Relaxed surfaces of SnI2Sb2 (P-3m1)

Miller indices refer to the conventional cell with roughly a = 4.2 Å, c = 11.9 Å. A slab's termination, or an adsorbate's site, needn't be the most stable one. Unless it was free, the lattice is the bulk crystal's, which may come from another functional.

A (0001) slab (2 I, 2 Sb and 1 Sn atoms), relaxed in r2SCAN+rVV10 with the first atom held:
5
Lattice="4.2495 0 0 -2.1248 3.6802 0 0 0 23.1233" pbc="T T F"
I 2.125 1.227 12.013
Sb 2.125 1.227 7.132
Sb 0 2.453 8.692
Sn 0 0 14.002
I 0 2.453 15.985

A (10-13) slab (24 I, 24 Sb and 12 Sn atoms), relaxed in r2SCAN+rVV10:
60
Lattice="8.4991 0 0 2.1248 16.4201 0 0 0 30.767" pbc="T T F"
I 6.352 9.7 6.824
I 2.112 8.895 7.355
Sn 6.362 12.543 7.456
Sb 5.053 2.313 7.678
Sb 7.707 2.284 7.678
I 8.543 12.287 9.339
Sn 8.467 9.19 9.448
I 4.191 12.327 9.354
Sn 4.254 9.213 9.464
Sb 4.276 16.262 9.961
I 4.262 6.005 10.068
I 8.487 5.973 10.085
Sb 8.47 16.097 10.27
Sb 4.344 1.712 10.378
Sb 8.405 1.658 10.373
I 2.105 9.631 11.62
I 6.36 9.644 11.978
Sn 2.122 6.438 12.323
Sn 6.371 6.617 12.412
Sb 2.145 13.738 12.689
Sb 6.354 13.707 12.72
Sb 4.259 15.723 12.809
I 2.12 3.427 13.073
Sb 8.49 15.62 13.081
I 6.378 3.414 13.211
I 4.216 7.125 14.649
I 8.532 7.153 14.635
Sb 8.55 11.331 15.222
Sb 4.197 11.237 15.251
Sn 4.247 4.039 15.382
Sn 8.502 4.056 15.385
Sb 6.324 13.184 15.545
Sb 2.178 13.278 15.516
I 4.217 0.942 16.132
I 8.532 0.97 16.118
I 6.37 4.681 17.556
I 2.13 4.668 17.694
Sb 6.384 8.895 17.686
Sb 2.115 8.792 17.958
Sb 8.519 10.808 18.047
Sb 4.229 10.777 18.078
Sn 6.377 1.478 18.355
Sn 2.128 1.657 18.444
I 8.514 14.871 18.789
I 4.27 14.884 19.147
Sb 4.344 6.437 20.394
Sb 8.404 6.382 20.389
Sb 6.404 8.418 20.497
I 4.262 2.121 20.682
I 8.487 2.09 20.699
Sb 2.098 8.253 20.807
Sn 2.12 15.302 21.303
Sn 6.407 15.325 21.319
I 2.183 12.188 21.414
I 6.331 12.228 21.428
Sb 5.042 5.811 23.089
Sb 7.695 5.782 23.089
Sn 8.512 11.972 23.311
I 4.262 15.62 23.412
I 8.522 14.815 23.943

A (10-15) slab (12 I, 12 Sb and 6 Sn atoms), relaxed in r2SCAN+rVV10 with the first 16 atoms held:
30
Lattice="4.2495 0 0 2.1248 22.0527 0 0 0 29.0864" pbc="T T F"
Sn 4.25 0.557 11.501
I 4.25 3.698 11.805
Sb 4.25 12.526 11.815
Sb 4.25 7.57 13.215
I 4.25 16.398 13.225
Sn 4.25 19.539 13.529
I 2.125 0.627 13.833
Sb 2.125 9.455 13.843
Sb 2.125 4.499 15.244
I 2.125 13.327 15.253
Sn 2.125 16.468 15.557
Sb 4.25 6.384 15.871
I 2.125 19.609 15.861
Sb 4.25 1.429 17.272
I 4.25 10.256 17.282
Sn 4.25 13.397 17.586
I 4.25 3.978 7.152
I 2.125 0.983 9.142
Sb 4.25 13.421 9.08
Sn 2.125 3.99 9.32
Sb 2.125 14.918 10.257
Sb 2.125 10.581 11.219
I 2.125 19.445 11.156
Sb 2.125 3.373 17.868
I 4.25 16.562 17.931
Sb 4.25 21.089 18.83
Sn 2.125 9.964 19.766
I 2.125 12.972 19.945
Sb 4.25 0.534 20.007
I 4.25 9.976 21.935

A (11-23) slab (12 I, 12 Sb and 6 Sn atoms), relaxed in r2SCAN+rVV10 with the first 12 atoms held:
30
Lattice="7.3604 0 0 3.6802 13.7242 0 0 0 25.9141" pbc="T T F"
Sb 1.227 1.729 10.903
I 6.134 11.535 11.247
I 4.907 7.032 11.285
Sb 6.134 3.113 11.629
Sn 7.36 8.79 12.207
Sb 4.907 0.743 12.785
I 9.814 10.548 13.129
I 8.587 6.045 13.167
Sb 2.453 2.126 13.511
Sn 3.68 7.803 14.089
Sb 4.907 13.48 14.667
I 6.134 9.561 15.011
I 4.811 9.451 7.373
Sb 1.037 2.682 8.071
Sn 7.184 11.183 8.466
Sb 6.376 4.49 8.853
I 8.324 8.509 9.041
Sb 4.657 2.332 9.306
I 9.903 12.541 9.272
Sb 2.538 4.083 10.006
Sn 3.612 9.895 10.072
Sb 6.423 1.554 15.101
Sb 8.417 13.11 15.582
I 4.633 5.117 15.784
Sb 2.803 1.269 16.408
Sn 7.314 6.795 16.359
I 2.492 8.571 17.09
I 8.383 4.426 17.825
Sn 3.616 6.147 18.349
I 6.161 7.891 18.867
